Relaxed structures from a DFT study of C on In's site at the antiphase boundary on (110) in InAs (F-43m)

They can include metastable forms and reference structures, such as a clean host or a free molecule. Learned potentials proposed many of the starting structures, and made any amorphous part.

A guest at one site (As64CIn63, charge +1), relaxed in r2SCAN:
128
Lattice="8.6396 -6.1091 0 8.6396 6.1091 0 0 0 34.6394" pbc="T T T"
As 8.64 -1.24 1.047
In 6.477 -2.772 1.093
In 10.803 -2.772 1.093
As 4.343 -1.215 1.056
As 12.938 -1.215 1.055
In 6.471 3.372 1.123
In 10.809 3.371 1.123
As 8.64 4.887 1.163
In 4.404 0.29 3.225
In 8.64 0.319 3.169
In 12.876 0.29 3.225
In 8.64 -5.811 3.345
As 6.449 -4.346 3.252
As 10.831 -4.346 3.252
As 6.527 1.902 3.336
As 10.753 1.902 3.337
As 4.423 -1.309 5.35
As 12.857 -1.309 5.35
As 8.64 -1.217 5.326
In 6.601 -2.869 5.417
In 10.679 -2.869 5.417
In 6.472 3.447 5.526
In 10.807 3.448 5.526
As 8.64 5.147 5.807
C 8.64 -5.907 7.542
As 6.882 -4.747 7.495
As 10.398 -4.747 7.495
As 6.41 1.702 7.536
As 10.871 1.702 7.536
In 4.241 0.049 7.588
In 13.04 0.05 7.588
In 8.641 0.142 7.589
In 8.64 4.749 9.326
As 6.586 -3.424 9.592
As 10.693 -3.425 9.592
In 4.387 -1.79 9.628
In 12.892 -1.79 9.627
In 8.64 -1.704 9.649
As 6.558 2.97 9.616
As 10.721 2.969 9.616
As 4.393 -0.307 11.836
As 12.888 -0.308 11.836
In 2.184 1.178 11.813
In 15.096 1.178 11.813
In 6.53 1.279 11.784
In 10.75 1.278 11.785
As 8.64 5.803 11.766
As 8.64 -0.306 11.886
As 6.474 -3.358 13.949
As 10.806 -3.358 13.949
In 4.346 -1.786 14.037
In 8.64 -1.832 14.05
In 12.934 -1.785 14.037
As 6.462 2.791 13.953
As 10.818 2.791 13.952
In 8.64 4.282 13.973
In 2.161 1.239 16.137
In 15.12 1.239 16.137
In 6.483 1.253 16.133
In 10.798 1.253 16.133
As 8.64 5.817 16.136
As 4.327 -0.28 16.198
As 8.64 -0.285 16.189
As 12.954 -0.28 16.198
As 6.485 -3.341 18.297
As 10.796 -3.341 18.297
As 6.482 2.775 18.296
As 10.799 2.775 18.296
In 8.64 4.306 18.338
In 4.325 -1.812 18.373
In 8.64 -1.805 18.373
In 12.956 -1.812 18.373
As 4.323 -0.284 20.54
As 8.64 -0.283 20.543
As 12.958 -0.284 20.54
In 2.16 1.241 20.461
In 6.482 1.247 20.461
In 10.799 1.247 20.461
In 15.121 1.241 20.461
As 8.64 5.82 20.523
As 6.481 -3.359 22.625
As 10.799 -3.359 22.625
As 6.48 2.755 22.626
As 10.801 2.755 22.626
In 4.323 -1.835 22.709
In 8.64 -1.836 22.711
In 12.958 -1.835 22.709
In 8.64 4.276 22.703
As 4.322 -0.189 24.854
As 8.64 -0.188 24.853
As 12.959 -0.189 24.853
In 2.161 1.389 24.898
In 6.481 1.392 24.898
In 10.8 1.392 24.898
In 15.12 1.389 24.898
As 8.64 5.918 24.857
In 6.482 -2.9 26.986
In 10.799 -2.9 26.986
As 4.322 -1.319 27.036
As 8.64 -1.318 27.035
As 12.958 -1.32 27.036
In 6.48 3.21 26.989
In 10.801 3.21 26.989
As 8.64 4.788 27.043
In 8.64 -5.789 29.197
In 4.324 0.327 29.177
In 8.64 0.33 29.174
In 12.957 0.327 29.177
As 6.482 -4.266 29.259
As 10.799 -4.266 29.259
As 6.481 1.852 29.267
As 10.8 1.852 29.267
As 4.325 -1.227 31.347
As 8.64 -1.219 31.346
As 12.955 -1.227 31.347
In 6.486 -2.756 31.418
In 10.795 -2.756 31.418
In 6.482 3.361 31.43
In 10.798 3.361 31.43
As 8.64 4.892 31.389
In 4.332 0.301 33.51
In 8.64 0.303 33.515
In 12.948 0.301 33.51
In 8.64 -5.818 33.582
As 6.479 -4.292 33.579
As 10.802 -4.292 33.579
As 6.483 1.841 33.602
As 10.797 1.841 33.602

A guest at one site (As64CIn63, charge +1), relaxed in r2SCAN:
128
Lattice="8.6396 -6.1091 0 8.6396 6.1091 0 0 0 34.6394" pbc="T T T"
As 8.604 -1.297 1.043
As 12.996 -1.297 1.043
As 4.276 -1.171 1.111
In 10.8 3.354 1.09
As 8.684 4.938 1.111
In 6.398 -2.785 1.156
In 10.8 -2.75 1.224
In 6.562 3.324 1.156
In 8.764 0.145 3.224
In 12.836 0.145 3.224
In 8.647 -5.752 3.295
As 6.386 -4.405 3.29
In 4.313 0.357 3.295
As 6.575 1.704 3.29
As 10.8 1.812 3.257
As 10.8 -4.055 3.663
As 9.083 -1.569 5.328
As 12.517 -1.569 5.328
As 4.425 -1.289 5.33
As 8.535 4.82 5.329
In 6.63 -2.834 5.387
C 10.8 -2.784 5.354
In 6.33 3.275 5.387
In 10.8 3.386 5.387
As 10.8 -4.158 7.031
In 8.686 -5.874 7.48
As 6.419 -4.463 7.476
In 8.751 0.044 7.538
In 12.849 0.044 7.538
In 4.274 0.236 7.48
As 6.541 1.646 7.477
As 10.8 1.739 7.505
As 10.801 -3.266 9.416
As 6.395 -3.241 9.611
In 8.613 -1.73 9.631
In 12.988 -1.73 9.631
In 4.25 -1.595 9.604
As 6.566 2.868 9.611
In 8.712 4.514 9.604
As 10.801 2.86 9.682
In 2.161 1.244 11.713
In 10.801 1.196 11.817
In 6.515 1.251 11.788
In 15.086 1.251 11.788
As 4.334 -0.253 11.867
As 8.638 -0.323 11.869
As 12.964 -0.323 11.869
As 8.627 5.856 11.867
As 10.801 -3.329 13.904
As 10.801 2.782 13.949
As 6.469 -3.325 13.955
In 4.316 -1.789 14.039
As 6.493 2.784 13.955
In 8.646 4.32 14.039
In 8.638 -1.809 14.054
In 12.964 -1.809 14.054
In 2.161 1.26 16.107
In 6.488 1.256 16.137
In 10.801 1.261 16.14
In 15.113 1.256 16.137
As 4.321 -0.268 16.194
As 8.645 -0.277 16.201
As 12.956 -0.277 16.201
As 8.64 5.842 16.194
As 6.479 -3.328 18.304
As 10.801 -3.333 18.289
As 6.482 2.781 18.304
As 10.801 2.783 18.307
In 4.321 -1.796 18.374
In 8.642 -1.802 18.379
In 12.959 -1.802 18.379
In 8.641 4.313 18.374
As 4.322 -0.275 20.548
In 2.161 1.252 20.461
In 6.483 1.252 20.467
In 10.801 1.252 20.469
In 15.118 1.252 20.467
As 8.64 5.834 20.548
As 8.642 -0.279 20.551
As 12.96 -0.279 20.551
As 6.479 -3.351 22.637
As 10.801 -3.353 22.638
As 6.482 2.758 22.637
As 10.801 2.759 22.637
In 4.321 -1.828 22.717
In 8.641 -1.832 22.719
In 12.961 -1.832 22.719
In 8.641 4.281 22.717
As 4.322 -0.185 24.868
As 8.642 -0.19 24.867
As 12.959 -0.19 24.867
In 2.161 1.393 24.915
In 6.483 1.393 24.908
In 10.801 1.392 24.907
In 15.118 1.393 24.908
As 8.64 5.924 24.868
In 6.477 -2.901 27.001
In 10.8 -2.905 27.021
As 8.64 -1.323 27.048
As 12.96 -1.323 27.048
In 6.483 3.208 27.001
In 10.8 3.211 26.997
As 4.32 -1.317 27.05
As 8.641 4.792 27.05
In 8.641 -5.784 29.195
In 4.32 0.325 29.195
In 8.645 0.321 29.188
In 12.955 0.321 29.188
As 6.476 -4.267 29.277
As 10.8 -4.263 29.307
As 6.485 1.842 29.277
As 10.8 1.849 29.274
In 6.47 -2.757 31.438
As 4.317 -1.219 31.374
As 8.64 -1.242 31.356
As 12.96 -1.242 31.356
In 6.49 3.352 31.438
In 10.8 3.351 31.441
As 8.643 4.89 31.374
In 10.8 -2.767 31.491
In 8.632 -5.804 33.544
In 4.329 0.305 33.544
In 8.634 0.274 33.52
In 12.965 0.274 33.52
As 6.46 -4.279 33.608
As 6.501 1.83 33.608
As 10.8 1.8 33.596
As 10.8 -4.29 33.687

A guest at one site (As64CIn63, charge +1), relaxed in r2SCAN:
128
Lattice="8.6396 -6.1091 0 8.6396 6.1091 0 0 0 34.6394" pbc="T T T"
As 4.406 -1.34 1.047
As 12.875 -1.34 1.047
As 8.641 -1.249 1.009
In 6.593 -2.903 1.123
In 10.688 -2.903 1.123
In 6.501 3.422 1.212
In 10.781 3.422 1.212
As 8.641 5.146 1.465
In 8.64 0.279 3.148
C 8.641 -5.854 3.18
As 6.9 -4.641 3.235
As 10.381 -4.641 3.235
In 4.205 0.188 3.163
In 13.076 0.188 3.163
As 6.404 1.758 3.257
As 10.877 1.758 3.257
As 8.641 5.155 4.889
In 6.61 -2.88 5.347
In 10.671 -2.88 5.347
As 4.415 -1.335 5.279
As 12.866 -1.335 5.279
As 8.641 -1.218 5.308
In 6.504 3.456 5.28
In 10.777 3.456 5.28
In 8.641 -5.988 7.378
As 6.525 1.799 7.438
As 10.756 1.799 7.438
As 6.456 -4.449 7.496
As 10.825 -4.449 7.496
In 4.413 0.135 7.513
In 12.868 0.135 7.513
In 8.641 0.172 7.574
In 8.641 4.424 9.535
In 4.349 -1.659 9.627
In 8.641 -1.687 9.624
In 12.932 -1.659 9.627
As 6.467 2.882 9.638
As 10.814 2.881 9.638
As 6.483 -3.273 9.652
As 10.798 -3.274 9.652
In 2.161 1.216 11.815
In 6.485 1.23 11.804
In 10.796 1.23 11.804
In 15.12 1.216 11.815
As 8.64 5.807 11.809
As 4.328 -0.295 11.887
As 8.64 -0.3 11.877
As 12.953 -0.295 11.887
As 6.484 -3.335 13.966
As 10.796 -3.335 13.966
As 6.481 2.782 13.96
As 10.8 2.782 13.96
In 8.64 4.312 14.011
In 4.325 -1.806 14.058
In 8.64 -1.801 14.059
In 12.955 -1.806 14.058
In 2.159 1.251 16.147
In 6.482 1.258 16.144
In 10.799 1.258 16.144
In 15.122 1.251 16.147
As 4.323 -0.275 16.209
As 8.64 -0.274 16.212
As 12.958 -0.275 16.209
As 8.64 5.827 16.183
As 6.482 -3.332 18.314
As 10.799 -3.332 18.314
As 6.479 2.782 18.313
As 10.802 2.782 18.313
In 4.323 -1.799 18.385
In 8.64 -1.801 18.387
In 12.957 -1.799 18.385
In 8.64 4.31 18.371
In 2.16 1.25 20.475
In 15.121 1.25 20.475
In 6.481 1.255 20.476
In 10.799 1.255 20.476
As 4.322 -0.276 20.56
As 8.64 -0.275 20.559
As 12.958 -0.276 20.56
As 8.64 5.829 20.554
As 6.482 -3.352 22.644
As 10.799 -3.352 22.645
As 6.48 2.762 22.646
As 10.801 2.762 22.646
In 4.323 -1.829 22.724
In 8.64 -1.828 22.724
In 12.957 -1.829 22.724
In 8.64 4.284 22.73
As 4.322 -0.186 24.876
As 8.64 -0.182 24.872
As 12.958 -0.186 24.876
In 2.16 1.391 24.913
In 6.48 1.396 24.915
In 10.801 1.396 24.915
In 15.121 1.391 24.913
As 8.64 5.919 24.895
In 6.486 -2.899 27
In 10.795 -2.899 27
In 6.48 3.211 27.01
In 10.801 3.211 27.01
As 4.325 -1.319 27.058
As 8.641 -1.312 27.055
As 12.956 -1.319 27.058
As 8.641 4.787 27.083
In 4.331 0.33 29.192
In 8.641 0.333 29.194
In 12.95 0.33 29.192
In 8.641 -5.798 29.25
As 6.482 -4.274 29.272
As 10.799 -4.274 29.273
As 6.483 1.863 29.297
As 10.798 1.863 29.297
In 6.477 -2.769 31.427
In 10.804 -2.769 31.427
As 4.342 -1.213 31.371
As 8.641 -1.24 31.356
As 12.939 -1.213 31.371
In 6.472 3.374 31.46
In 10.809 3.374 31.46
As 8.641 4.891 31.469
In 8.64 0.313 33.494
As 6.443 -4.338 33.575
As 10.838 -4.338 33.575
In 4.402 0.282 33.561
In 12.879 0.282 33.561
In 8.641 -5.794 33.656
As 6.527 1.894 33.655
As 10.754 1.894 33.655

A guest at one site (As64CIn63, charge +1), relaxed in r2SCAN:
128
Lattice="8.6396 -6.1091 0 8.6396 6.1091 0 0 0 34.6394" pbc="T T T"
C 10.8 -2.804 1.035
As 9.061 -1.59 1.006
As 12.54 -1.59 1.005
As 4.401 -1.299 1.008
As 8.56 4.81 1.008
In 6.597 -2.87 1.079
In 6.364 3.239 1.079
In 10.8 3.331 1.084
As 10.8 -4.019 2.759
In 8.664 -5.729 3.025
In 4.297 0.38 3.025
In 8.761 0.148 3.107
In 12.839 0.148 3.107
As 6.39 -4.395 3.208
As 6.571 1.714 3.208
As 10.8 1.81 3.242
In 10.8 -2.743 5.233
As 4.269 -1.128 5.22
As 8.693 4.981 5.22
In 6.396 -2.734 5.318
As 8.611 -1.273 5.295
As 12.989 -1.273 5.295
In 6.565 3.375 5.318
In 10.8 3.402 5.386
As 10.8 -4.399 7.418
In 8.623 -5.945 7.531
As 6.459 -4.358 7.476
In 4.338 0.165 7.532
As 10.8 1.732 7.486
As 6.502 1.751 7.476
In 8.639 0.148 7.551
In 12.962 0.148 7.551
As 10.8 -3.248 9.606
In 4.324 -1.655 9.628
In 8.639 -1.671 9.633
In 12.961 -1.671 9.633
In 8.637 4.454 9.628
As 6.474 -3.242 9.664
As 6.487 2.867 9.664
As 10.8 2.873 9.662
In 2.161 1.234 11.792
In 6.486 1.222 11.819
In 10.8 1.23 11.82
In 15.115 1.222 11.819
As 4.319 -0.289 11.89
As 8.645 -0.299 11.893
As 12.955 -0.3 11.893
As 8.642 5.82 11.89
As 6.478 -3.33 13.976
As 10.8 -3.334 13.967
As 6.483 2.779 13.976
As 10.8 2.779 13.98
In 4.319 -1.8 14.064
In 8.642 -1.805 14.068
In 12.959 -1.805 14.067
In 8.642 4.309 14.064
As 4.322 -0.274 16.221
As 8.641 -0.277 16.223
As 12.96 -0.277 16.223
In 2.161 1.254 16.153
In 6.483 1.255 16.156
In 10.8 1.253 16.157
In 15.118 1.255 16.156
As 8.639 5.835 16.221
As 6.479 -3.33 18.327
As 10.8 -3.334 18.331
As 6.482 2.779 18.327
As 10.8 2.78 18.327
In 4.32 -1.799 18.395
In 8.641 -1.802 18.396
In 12.96 -1.802 18.396
In 8.641 4.31 18.395
In 2.161 1.253 20.497
In 6.482 1.251 20.485
In 10.8 1.251 20.484
In 15.118 1.251 20.486
As 4.321 -0.275 20.573
As 8.641 -0.279 20.572
As 12.959 -0.279 20.572
As 8.64 5.834 20.573
As 10.8 -3.353 22.679
As 6.479 -3.35 22.657
In 4.32 -1.827 22.735
In 8.641 -1.831 22.733
In 12.96 -1.831 22.733
As 6.482 2.759 22.657
As 10.8 2.761 22.654
In 8.641 4.282 22.735
As 4.32 -0.183 24.891
As 8.645 -0.191 24.886
As 12.956 -0.191 24.886
In 6.485 1.39 24.921
In 10.8 1.395 24.918
In 15.115 1.39 24.921
As 8.641 5.926 24.891
In 2.161 1.395 24.954
In 6.47 -2.898 27.009
In 6.49 3.211 27.009
In 10.8 3.213 27.01
In 10.8 -2.912 27.076
As 4.319 -1.309 27.074
As 8.639 -1.329 27.064
As 12.961 -1.329 27.064
As 8.642 4.8 27.074
In 8.629 -5.77 29.212
In 4.332 0.339 29.212
In 8.636 0.313 29.191
In 12.965 0.313 29.191
As 6.46 -4.25 29.292
As 10.8 1.831 29.282
As 6.501 1.859 29.292
As 10.8 -4.269 29.379
As 8.606 -1.288 31.34
As 12.994 -1.288 31.34
As 4.279 -1.163 31.414
In 10.8 3.366 31.416
As 8.682 4.946 31.414
In 6.401 -2.775 31.479
In 10.8 -2.742 31.55
In 6.56 3.334 31.479
In 8.76 0.149 33.532
In 12.841 0.15 33.532
In 8.659 -5.744 33.609
As 6.391 -4.399 33.595
In 4.303 0.365 33.609
As 6.571 1.71 33.595
As 10.8 1.812 33.565
As 10.8 -4.032 33.964
